Relaxed structures from a DFT study of these cases:
- an O vacancy with 2 N in place of 2 O beside it near the interface of amorphous HfO2 on amorphous InGaZn4O7
- an O vacancy near the interface of amorphous HfO2 on amorphous InGaZn4O7

They can include metastable forms and reference structures, such as a clean host or a free molecule. Learned potentials proposed many of the starting structures, and made any amorphous part.

A periodic cell (Ga11Hf40In11N2O154Zn44, charge +1, net moment 1 μB), relaxed in r2SCAN:
262
Lattice="11 0 0 0 11 0 0 0 26.5684" pbc="T T T"
O 4.431 8.63 0.029
O 2.989 6.465 0.59
O 10.969 7.142 0.581
In 1.443 2.59 0.844
O 6.786 8.983 0.88
O 9.703 9.511 0.917
Zn 0.084 10.853 1.02
Zn 7.329 7.12 1.106
O 1.881 10.031 1.134
O 6.156 5.568 1.323
Zn 2.85 8.399 1.269
Zn 5.866 1.823 1.454
O 1.309 4.547 1.463
O 5.178 10.993 1.5
In 7.965 10.534 1.598
Zn 4.376 5.974 1.933
Zn 3.3 0.088 2.031
O 10.808 1.609 2.018
Zn 10.128 7.926 2.208
O 7.737 1.466 2.319
Zn 5.53 9.169 2.431
O 2.564 1.854 2.462
O 5.303 3.278 2.587
O 8.843 4.137 2.674
Zn 6.866 4.355 2.696
O 4.195 7.853 2.732
Ga 9.243 2.375 2.778
O 8.376 7.266 2.801
Zn 1.413 5.214 3.223
O 3.389 5.486 3.624
O 6.997 9.958 3.574
Zn 0.922 1.83 3.715
In 3.65 3.222 3.747
O 0.038 6.492 3.697
O 10.224 9.157 3.929
O 3.876 10.582 3.913
In 8.958 5.709 4.129
Zn 5.676 0.209 4.347
O 1.637 3.537 4.407
Ga 3.636 7.19 4.419
O 9.877 1.861 4.515
Zn 8.147 8.696 4.488
O 7.009 4.84 4.621
O 2.129 8.346 4.56
Zn 10.064 10.924 4.721
Ga 0.349 7.931 4.817
O 1.173 0.298 5.116
O 4.917 2.053 5.051
Ga 2.661 10.053 5.126
Zn 6.261 3.344 5.496
O 4.955 7.413 5.647
O 8.127 7.177 5.699
Zn 0.898 4.641 5.881
O 9.907 4.935 5.877
Zn 6.396 6.144 6.011
Zn 9.438 3.038 6.101
O 8.825 10.345 6.1
O 5.924 10.811 6.333
O 2.102 5.963 6.535
O 10.923 7.917 6.59
Ga 1.049 1.331 6.683
Zn 4.552 1.217 6.761
O 7.671 2.364 6.751
Zn 5.261 8.965 6.771
O 3.305 9.627 6.807
Ga 7.593 0.44 6.906
O 0.325 2.978 6.918
O 5.34 4.574 6.914
In 9.354 6.548 7.33
O 2.727 1.151 7.421
Zn 10.114 9.552 7.426
Zn 3.635 5.277 7.465
O 10.921 0.341 7.784
Zn 1.543 7.297 7.905
O 7.712 5.377 8.107
O 6.24 8.211 8.345
In 6.551 3.574 8.425
Ga 2.536 10.372 8.375
O 5.165 1.968 8.492
Zn 0.683 4.013 8.596
O 7.553 0.129 8.711
O 10.861 5.793 8.706
O 9.321 8.407 8.832
O 1.284 9.057 8.814
O 2.632 4.049 8.904
O 3.373 6.796 8.973
Zn 3.243 2.245 9.21
Ga 0.123 1.02 9.501
Zn 4.534 8.253 9.462
O 4.091 10.158 9.482
Zn 5.615 0.462 9.595
In 6.723 6.355 9.64
O 1.918 0.676 9.79
O 10.85 2.766 9.827
In 7.568 9.241 9.821
O 5.415 4.71 10.046
Zn 8.157 1.163 10.321
In 10.848 9.091 10.441
O 7.477 2.953 10.466
In 3.342 5.309 10.481
Ga 10.327 6.062 10.457
O 9.894 0.166 10.573
O 8.462 6.112 10.886
O 5.984 7.894 10.868
O 4.027 1.84 11.065
O 0.551 7.249 11.118
O 6.714 10.877 11.096
In 3.19 10.844 11.358
Zn 5.689 3.224 11.454
O 8.885 8.926 11.522
Zn 0.493 3.059 11.608
Zn 8.568 4.185 11.586
O 10.49 4.692 11.698
O 1.346 9.871 11.917
O 2.215 4.313 12.038
O 3.783 6.451 12.207
Zn 2.184 8.016 12.19
O 3.926 9.142 12.304
Zn 9.165 10.665 12.412
Zn 2.922 2.512 12.502
Zn 8.326 7.375 12.543
Ga 5.112 7.7 12.568
O 0.986 1.81 12.97
Zn 0.666 5.464 13.108
Zn 6.422 10.933 13.071
N 8.072 1.032 13.348
N 5.282 3.677 13.27
O 6.594 6.92 13.392
O 8.37 4.096 13.52
O 4.641 0.571 13.564
Zn 3.703 4.958 13.587
O 1.49 7.098 13.741
Zn 0.974 10.774 13.697
Zn 6.545 4.96 13.891
O 9.569 6.723 13.912
O 10.165 9.89 13.914
Zn 10.88 8.093 14.335
O 7.106 9.462 14.28
Zn 3.982 9.934 14.304
Ga 8.537 2.486 14.445
O 2.922 2.779 14.449
O 0.009 4.354 14.619
O 4.541 8.041 14.65
Hf 4.75 2.292 14.849
O 2.162 9.49 14.827
Hf 0.929 2.556 15.039
Hf 9.305 5.28 15.271
O 3.08 5.554 15.372
Hf 8.753 10.074 15.412
O 1.232 0.66 15.503
O 9.954 1.903 15.504
Hf 2.591 7.517 15.491
Hf 6.507 7.753 15.494
O 7.268 5.795 15.592
O 8.107 3.527 16.046
O 5.075 3.818 16.168
O 0.679 7.677 16.189
O 8.47 8.221 16.154
O 7.733 0.559 16.328
O 4.927 0.939 16.309
O 10.357 9.83 16.603
O 1.781 3.239 16.776
Hf 1.41 10.207 16.884
O 5.409 6.628 16.992
O 5.947 9.144 16.953
O 9.721 5.892 17.118
Hf 3.345 4.581 17.17
O 2.973 8.781 17.152
Hf 8.852 2.034 17.419
Hf 6.604 4.747 17.398
Hf 10.191 7.893 17.54
Hf 6.008 0.107 17.659
O 2.057 0.643 18.077
O 10.271 3.433 18.201
O 2.928 6.26 18.213
Hf 4.563 8.024 18.155
O 10.359 0.91 18.284
O 7.434 3.12 18.427
Hf 1.008 2.242 18.517
O 4.926 4.391 18.553
O 0.459 9.268 18.698
O 7.747 0.569 18.823
O 7.697 5.948 18.797
O 8.793 8.73 18.892
O 4.843 9.969 18.948
O 2.394 3.815 19.141
Hf 9.57 5.099 19.216
O 0.182 6.663 19.151
O 5.268 1.579 19.262
Hf 9.466 10.608 19.621
O 5.641 7.47 19.814
Hf 1.845 5.685 20.026
Hf 4.271 3.28 20.104
Hf 7.706 7.659 20.224
Hf 7.297 2.11 20.407
O 0.777 2.003 20.52
Hf 1.212 8.896 20.471
Hf 4.486 0.047 20.566
O 8.703 3.737 20.568
O 2.778 7.56 20.583
O 2.516 10.382 20.649
O 0.03 4.668 20.736
O 9.097 1.217 20.817
O 9.059 6.447 20.94
O 5.949 3.525 21.129
O 10.966 10.422 21.078
O 3.461 1.716 21.236
O 3.534 4.97 21.191
O 8.441 9.573 21.276
O 6.322 0.512 21.377
Hf 10.189 2.786 21.561
Hf 4.743 7.428 21.669
Hf 1.693 0.792 21.936
O 4.819 9.489 21.865
O 0.026 8.015 22.053
O 6.8 7.981 22.106
O 1.423 5.948 22.319
Hf 10.24 5.922 22.491
O 5.743 5.935 22.64
O 7.751 2.509 22.691
Hf 6.739 10.018 22.661
O 1.697 3.149 22.872
Hf 10.003 9.91 22.897
O 10.88 1.172 22.959
Hf 6.553 4.121 23.021
Hf 2.897 4.609 23.108
O 1.609 9.75 23.069
O 10.323 3.971 23.223
O 8.293 5.506 23.441
O 3.61 7.429 23.358
Hf 1.574 7.711 23.49
O 4.619 3.518 23.635
O 8.363 10.909 23.564
O 8.909 8.289 23.776
O 2.397 0.984 23.879
Hf 7.168 7.114 24.089
O 5.753 0.642 24.236
Hf 0.531 2.47 24.523
O 10.973 6.735 24.5
O 6.156 8.933 24.453
Hf 7.763 1.525 24.636
O 2.465 5.716 24.775
O 10.79 9.739 24.83
Hf 4.093 1.916 24.876
Zn 9.157 4.164 24.926
O 7.215 3.606 25.002
O 9.556 2.123 25.11
O 5.66 6.122 25.232
Hf 1.876 10.429 25.152
O 2.124 8.379 25.333
Hf 3.963 7.144 25.414
O 2.406 2.985 25.561
Hf 9.872 8.131 25.677
O 3.722 0.073 25.805
O -0.001 4.134 25.76
O 8.21 7.033 25.918
Hf 5.614 10.211 26.01
O 0.816 0.958 26.071
O 7.324 0.395 26.305
Zn 5.942 4.423 26.281
O 5.122 2.644 26.402
Hf 1.112 5.696 26.368

A periodic cell (Ga11Hf40In11N2O154Zn44, charge +1, net moment 1 μB), relaxed in r2SCAN:
262
Lattice="11 0 0 0 11 0 0 0 26.5684" pbc="T T T"
O 4.378 8.611 0.115
O 2.953 6.457 0.642
O 10.942 7.107 0.551
In 1.486 2.506 0.863
O 6.751 8.957 0.925
O 9.714 9.481 0.895
Zn 7.318 7.103 1.113
Zn 0.153 10.775 1.063
O 6.171 5.536 1.329
Zn 5.89 1.8 1.442
Zn 2.857 8.353 1.428
O 1.297 4.47 1.48
O 1.859 9.95 1.492
O 5.185 10.982 1.498
In 7.975 10.501 1.575
O 10.862 1.559 2.034
Zn 4.411 5.986 1.967
Zn 3.339 0.053 2.114
Zn 10.168 7.907 2.184
O 7.787 1.43 2.305
O 2.631 1.835 2.484
Zn 5.512 9.166 2.523
O 5.381 3.239 2.597
O 8.901 4.1 2.664
Zn 6.919 4.345 2.712
Ga 9.295 2.335 2.777
O 8.424 7.223 2.781
O 4.23 7.787 2.859
Zn 1.472 5.155 3.235
O 3.45 5.409 3.628
O 0.121 6.507 3.638
O 7.069 9.938 3.588
Zn 0.98 1.787 3.727
In 3.732 3.188 3.767
O 4.056 10.532 3.942
O 10.244 9.162 3.953
In 9.054 5.667 4.112
Zn 5.838 0.231 4.409
O 1.706 3.488 4.435
Zn 8.181 8.597 4.394
O 9.927 1.832 4.526
O 7.113 4.815 4.644
Ga 3.658 7.051 4.58
O 2.216 8.338 4.665
Ga 0.416 7.942 4.766
Zn 10.056 10.909 4.771
O 5.03 2.017 5.049
O 1.303 0.289 5.113
Ga 2.792 10.051 5.126
Zn 6.372 3.311 5.518
O 8.264 7.158 5.665
O 5.07 7.372 5.713
O 10.044 4.911 5.848
Zn 1.037 4.609 5.929
Zn 9.541 3.025 6.122
Zn 6.525 6.097 6.095
O 2.364 5.986 6.293
O 8.924 10.391 6.265
O 6.106 10.851 6.418
O 0.064 7.84 6.562
Ga 1.166 1.325 6.67
Zn 5.437 8.99 6.713
Zn 4.669 1.214 6.774
O 7.787 2.394 6.824
O 3.523 9.733 6.804
O 5.368 4.485 6.871
O 0.416 2.957 6.951
Ga 7.724 0.509 7.082
In 9.463 6.493 7.301
Zn 10.299 9.49 7.362
O 2.835 1.224 7.452
Zn 3.714 5.215 7.502
Zn 1.897 7.398 7.586
O 0.105 0.251 7.739
O 7.647 5.513 7.99
O 6.402 8.316 8.338
Ga 2.753 10.464 8.396
O 5.245 1.981 8.486
In 6.55 3.641 8.465
O 1.611 9.006 8.63
Zn 0.62 3.862 8.746
O 10.764 5.608 8.725
O 9.593 8.336 8.842
O 2.578 4.111 8.876
O 3.467 6.808 8.871
O 7.668 0.244 8.968
Zn 3.313 2.337 9.158
Zn 4.589 8.297 9.397
Ga 0.206 0.865 9.478
Zn 5.733 0.525 9.644
In 6.678 6.406 9.608
In 7.867 9.224 9.609
O 4.26 10.212 9.561
O 1.986 0.555 9.827
O 10.668 2.538 9.815
O 5.351 4.817 9.972
In 0.354 9.023 10.25
O 7.435 3.216 10.388
Ga 10.275 6.033 10.428
In 3.363 5.363 10.476
O 10.162 10.712 10.469
Zn 8.179 1.452 10.64
O 5.857 7.85 10.835
O 8.445 6.331 10.857
O 3.874 2.048 10.994
O 0.47 7.205 11.156
O 6.447 0.833 11.453
In 3.408 10.939 11.493
Zn 5.64 2.836 11.594
Zn 8.362 4.423 11.584
O 10.382 4.607 11.626
O 8.129 9.283 11.681
Zn 10.655 2.672 11.751
O 1.708 9.665 11.894
O 2.22 4.495 12.057
O 3.664 6.688 12.209
Zn 2.066 7.819 12.305
Zn 9.403 10.679 12.292
Zn 2.564 2.567 12.371
N 9.043 1.627 12.538
Zn 8.216 7.495 12.541
Ga 5.094 7.796 12.577
O 4.732 9.619 12.56
Zn 6.58 10.307 12.633
O 0.826 1.733 12.967
Zn 0.575 5.299 13.04
N 5.155 3.637 13.31
O 3.618 0.864 13.433
O 6.514 6.954 13.431
O 8.14 4.268 13.47
Zn 3.527 4.955 13.582
Zn 1.129 10.755 13.65
O 9.474 6.763 13.845
O 1.349 6.923 13.844
O 10.224 9.884 13.842
Zn 6.353 4.984 13.898
Ga 8.872 2.703 14.192
O 7.146 9.543 14.321
O 2.631 3.136 14.406
Zn 10.816 8.061 14.366
O 10.62 4.089 14.484
Zn 4.087 10.178 14.525
Hf 4.409 2.32 14.741
O 4.522 8.121 14.74
O 2.187 9.479 14.748
Hf 0.841 2.499 15.085
Hf 9.146 5.372 15.269
O 9.809 1.597 15.389
O 3.087 5.625 15.439
Hf 8.797 10.194 15.373
O 1.288 0.66 15.519
Hf 2.594 7.585 15.463
Hf 6.473 7.802 15.524
O 7.155 5.797 15.629
O 4.83 0.609 15.896
O 8.227 3.546 15.938
O 8.489 8.275 16.105
O 4.859 3.652 16.234
O 0.672 7.818 16.218
O 7.601 0.532 16.321
O 10.316 9.908 16.629
O 1.631 3.263 16.805
Hf 1.367 10.191 16.899
O 5.346 6.63 17.016
O 5.934 9.122 17.011
O 9.713 5.948 17.083
Hf 3.228 4.591 17.183
O 2.939 8.8 17.159
Hf 8.738 2.023 17.294
Hf 6.485 4.755 17.42
Hf 5.877 0.092 17.545
Hf 10.143 7.931 17.528
O 1.924 0.67 18.101
O 10.165 3.457 18.136
Hf 4.477 7.976 18.196
O 10.209 0.959 18.289
O 7.272 3.031 18.29
O 2.887 6.28 18.291
Hf 0.865 2.265 18.556
O 4.828 4.433 18.573
O 7.621 5.861 18.734
O 0.399 9.281 18.703
O 7.589 0.481 18.798
O 8.735 8.696 18.893
O 4.737 9.972 18.903
O 5.13 1.575 19.173
O 2.279 3.83 19.17
Hf 9.505 5.102 19.184
O 0.122 6.665 19.172
Hf 9.348 10.605 19.586
O 5.595 7.465 19.838
Hf 4.175 3.296 20.103
Hf 1.76 5.694 20.066
Hf 7.179 2.06 20.282
Hf 7.636 7.709 20.277
O 8.579 3.679 20.443
Hf 4.376 0.046 20.514
Hf 1.124 8.904 20.488
O 0.595 2.036 20.555
O 2.698 7.576 20.627
O 2.408 10.412 20.607
O 8.937 1.16 20.809
O 10.885 4.672 20.768
O 8.934 6.423 20.938
O 5.876 3.453 21.122
O 10.847 10.416 21.067
O 3.342 1.732 21.169
O 3.492 4.986 21.203
O 8.319 9.549 21.254
O 6.191 0.539 21.365
Hf 9.955 2.763 21.605
Hf 4.668 7.41 21.685
O 4.706 9.489 21.842
Hf 1.585 0.821 21.889
O 10.935 7.989 22.044
O 6.693 8.007 22.153
O 1.361 5.927 22.317
Hf 10.167 5.908 22.474
O 5.713 5.906 22.631
O 7.829 2.551 22.692
Hf 6.583 10.059 22.689
O 1.672 3.169 22.926
Hf 9.892 9.889 22.878
O 10.811 1.157 22.987
Hf 6.515 4.093 22.992
O 1.563 9.715 22.987
Hf 2.871 4.626 23.135
O 10.262 3.956 23.239
O 8.237 5.5 23.443
O 3.546 7.344 23.366
Hf 1.506 7.69 23.473
O 8.27 10.905 23.54
O 4.582 3.497 23.633
O 2.405 0.962 23.791
O 8.826 8.283 23.779
Hf 7.09 7.103 24.096
O 5.704 0.618 24.215
Hf 0.476 2.476 24.534
O 10.922 6.726 24.477
O 6.043 8.912 24.483
Hf 7.73 1.512 24.656
O 2.415 5.693 24.825
O 10.754 9.697 24.767
Hf 4.057 1.889 24.866
Zn 9.098 4.165 24.928
O 7.156 3.587 24.986
Hf 1.83 10.428 25.008
O 9.51 2.1 25.149
O 5.587 6.12 25.25
O 2.114 8.413 25.29
Hf 3.893 7.156 25.46
O 2.362 2.933 25.569
Hf 9.833 8.101 25.654
O 3.649 0.034 25.792
O 10.943 4.122 25.76
O 8.167 7.014 25.911
O 0.811 0.883 26.059
Hf 5.546 10.181 26.061
O 7.283 0.361 26.296
Zn 5.895 4.408 26.282
O 5.091 2.61 26.395
Hf 1.082 5.636 26.414

A periodic cell (Ga11Hf40In11N2O154Zn44, charge +2), relaxed in r2SCAN:
262
Lattice="11 0 0 0 11 0 0 0 26.5684" pbc="T T T"
O 4.417 8.664 0.058
O 2.984 6.49 0.604
O 10.958 7.166 0.585
In 1.462 2.592 0.867
O 6.773 8.994 0.893
O 9.697 9.529 0.918
Zn 0.096 10.856 1.033
Zn 7.325 7.136 1.122
O 1.888 10.04 1.162
O 6.165 5.577 1.325
Zn 2.862 8.41 1.336
O 5.205 0.016 1.502
Zn 5.884 1.847 1.466
O 1.317 4.55 1.482
In 7.96 10.541 1.611
Zn 4.377 5.964 1.937
Zn 3.323 0.097 2.029
O 10.822 1.616 2.019
Zn 10.12 7.928 2.212
O 7.744 1.472 2.326
O 2.599 1.859 2.466
Zn 5.524 9.173 2.466
O 5.316 3.304 2.581
O 8.849 4.135 2.676
Zn 6.879 4.379 2.714
Ga 9.255 2.375 2.789
O 8.374 7.26 2.805
O 4.224 7.821 2.761
Zn 1.425 5.179 3.263
O 3.409 5.448 3.622
O 7.017 9.948 3.581
Zn 0.944 1.818 3.706
O 0.042 6.465 3.671
In 3.676 3.215 3.771
O 10.247 9.136 3.924
O 3.937 10.529 3.884
In 8.982 5.697 4.138
Zn 5.718 0.203 4.367
O 1.661 3.506 4.441
O 9.895 1.835 4.515
Ga 3.679 7.126 4.458
O 2.161 8.294 4.532
Zn 8.154 8.676 4.502
O 7.029 4.829 4.643
Zn 10.084 10.902 4.71
Ga 0.375 7.898 4.781
O 1.221 0.261 5.037
O 4.962 2.014 5.021
Ga 2.698 10.008 5.077
Zn 6.312 3.301 5.483
O 8.192 7.148 5.694
O 5.023 7.353 5.665
O 9.941 4.883 5.867
Zn 0.921 4.594 5.95
Zn 9.464 2.997 6.116
Zn 6.455 6.078 6.114
O 8.822 10.309 6.077
O 5.954 10.805 6.364
O 2.196 5.928 6.459
Ga 1.105 1.288 6.609
O 10.994 7.838 6.564
O 7.684 2.342 6.749
Zn 5.324 8.941 6.736
Zn 4.604 1.244 6.763
O 3.319 9.515 6.756
Ga 7.634 0.424 6.933
O 0.353 2.906 6.94
O 5.286 4.429 6.896
O 2.774 1.095 7.35
In 9.393 6.473 7.335
Zn 10.124 9.465 7.334
Zn 3.625 5.159 7.505
O 0.029 0.196 7.653
Zn 1.788 7.405 7.669
O 7.574 5.406 7.983
O 6.322 8.24 8.326
Ga 2.602 10.347 8.304
In 6.509 3.534 8.432
O 5.129 1.922 8.544
O 7.647 0.177 8.749
Zn 0.605 3.792 8.73
O 10.677 5.5 8.721
O 9.37 8.303 8.754
O 1.415 8.973 8.755
O 3.449 6.769 8.895
O 2.562 4.007 8.984
Zn 3.244 2.21 9.257
Ga 0.141 0.812 9.391
Zn 4.608 8.23 9.398
O 4.165 10.129 9.42
Zn 5.736 0.4 9.548
In 6.697 6.328 9.618
O 1.962 0.625 9.721
O 10.665 2.49 9.825
In 7.692 9.237 9.779
O 5.308 4.739 10.058
In 10.923 8.849 10.299
O 7.293 2.957 10.424
O 10.01 10.809 10.4
In 3.256 5.397 10.488
Ga 10.28 5.805 10.471
Zn 8.231 1.23 10.574
O 6.005 7.857 10.846
O 8.422 6.007 10.86
O 0.534 7.003 11.061
O 6.846 10.864 11.082
O 3.952 1.796 11.177
In 3.213 10.729 11.264
Zn 5.531 3.232 11.456
O 8.919 8.787 11.513
Zn 8.379 4.13 11.588
O 10.413 4.402 11.694
O 1.464 9.636 11.74
Zn 10.656 2.422 11.784
O 2.296 4.451 12.166
O 3.659 6.73 12.174
Zn 1.994 7.847 12.296
Zn 9.308 10.527 12.317
Zn 2.634 2.55 12.38
O 4.563 9.574 12.38
Zn 8.298 7.266 12.507
N 9.023 1.488 12.561
Ga 5.13 7.797 12.56
Zn 6.33 10.583 12.887
O 0.985 1.587 12.963
Zn 0.551 5.219 13.073
N 5.164 3.808 13.262
O 6.574 6.964 13.426
O 8.096 4.112 13.476
Zn 3.596 5.066 13.579
Zn 1.042 10.613 13.593
O 1.296 6.865 13.83
O 5.097 0.674 13.902
O 9.529 6.568 13.87
O 10.231 9.834 13.908
Zn 6.433 5.022 13.993
Ga 8.939 2.543 14.193
O 2.348 9.302 14.245
O 7.261 9.541 14.252
O 2.867 2.699 14.381
Zn 10.736 7.979 14.372
Zn 4.136 10.049 14.363
O 10.712 3.897 14.486
O 4.609 8.085 14.678
Hf 4.712 2.344 14.912
Hf 0.971 2.316 15.088
Hf 9.244 5.21 15.309
O 9.921 1.466 15.43
O 3.07 5.649 15.386
Hf 2.572 7.639 15.367
Hf 8.843 10.255 15.417
O 1.4 0.427 15.494
Hf 6.568 7.847 15.497
O 7.279 5.807 15.648
O 8.315 3.43 15.889
O 5.075 3.979 16.144
O 8.527 8.318 16.126
O 0.693 7.966 16.188
O 7.595 0.6 16.317
O 4.716 1.187 16.539
O 1.738 3.241 16.738
O 10.282 9.963 16.772
O 5.88 9.257 16.892
O 5.471 6.741 17.036
O 2.963 8.937 17.021
O 9.765 5.963 17.055
Hf 1.347 10.255 17.115
Hf 3.289 4.667 17.167
Hf 8.784 2.029 17.356
Hf 6.528 4.867 17.462
Hf 10.156 7.954 17.544
Hf 5.939 0.202 17.641
O 10.223 3.506 18.131
Hf 4.525 8.113 18.125
O 1.969 0.751 18.198
O 2.925 6.366 18.206
O 10.305 1.012 18.339
O 7.378 3.171 18.318
Hf 0.921 2.373 18.585
O 4.858 4.473 18.556
O 7.699 0.618 18.815
O 7.702 6.012 18.784
O 0.438 9.28 18.809
O 8.768 8.762 18.9
O 4.793 10.041 18.951
O 2.333 3.92 19.13
O 0.141 6.661 19.126
Hf 9.552 5.14 19.206
O 5.259 1.658 19.31
Hf 9.418 10.651 19.636
O 5.604 7.549 19.798
Hf 4.23 3.354 20.124
Hf 1.792 5.764 20.051
Hf 7.676 7.721 20.245
Hf 7.241 2.146 20.361
O 8.648 3.755 20.494
Hf 4.457 0.119 20.582
O 0.68 2.111 20.577
O 2.733 7.624 20.612
Hf 1.204 8.993 20.603
O 2.487 10.492 20.681
O 9.012 1.232 20.841
O 10.959 4.721 20.764
O 9.005 6.482 20.959
O 5.925 3.572 21.13
O 10.909 10.508 21.112
O 3.414 1.809 21.224
O 3.509 5.032 21.198
O 8.392 9.609 21.273
O 6.285 0.585 21.412
Hf 10.044 2.822 21.62
Hf 4.717 7.477 21.669
Hf 1.647 0.905 21.949
O 4.786 9.543 21.866
O 6.759 8.032 22.122
O 10.978 8.048 22.08
O 1.393 5.985 22.318
Hf 10.209 5.966 22.495
O 5.736 5.973 22.625
O 7.819 2.605 22.693
Hf 6.699 10.07 22.676
O 1.706 3.187 22.926
Hf 9.974 9.956 22.928
O 10.849 1.225 23.011
Hf 6.537 4.168 23.017
O 1.575 9.759 23.033
Hf 2.889 4.667 23.125
O 10.306 4.02 23.252
O 3.587 7.427 23.357
O 8.27 5.545 23.46
Hf 1.544 7.73 23.515
O 4.607 3.563 23.644
O 8.335 10.966 23.564
O 8.866 8.349 23.801
O 2.421 0.993 23.863
Hf 7.138 7.16 24.102
O 5.742 0.688 24.242
O 10.943 6.773 24.508
O 6.114 8.971 24.463
Hf 0.51 2.526 24.558
Hf 7.743 1.558 24.663
O 2.431 5.756 24.793
O 10.788 9.761 24.835
Hf 4.08 1.952 24.878
Zn 9.131 4.212 24.939
O 7.19 3.639 25.004
Hf 1.872 10.466 25.14
O 9.527 2.181 25.152
O 5.636 6.154 25.232
O 2.134 8.428 25.327
Hf 3.941 7.186 25.433
O 2.399 3.006 25.585
Hf 9.85 8.16 25.692
O 3.709 0.116 25.824
O 10.976 4.174 25.779
O 8.189 7.056 25.925
Hf 5.596 10.243 26.033
O 0.807 0.979 26.067
O 7.327 0.407 26.307
Zn 5.934 4.458 26.286
O 5.14 2.667 26.407
Hf 1.103 5.712 26.409
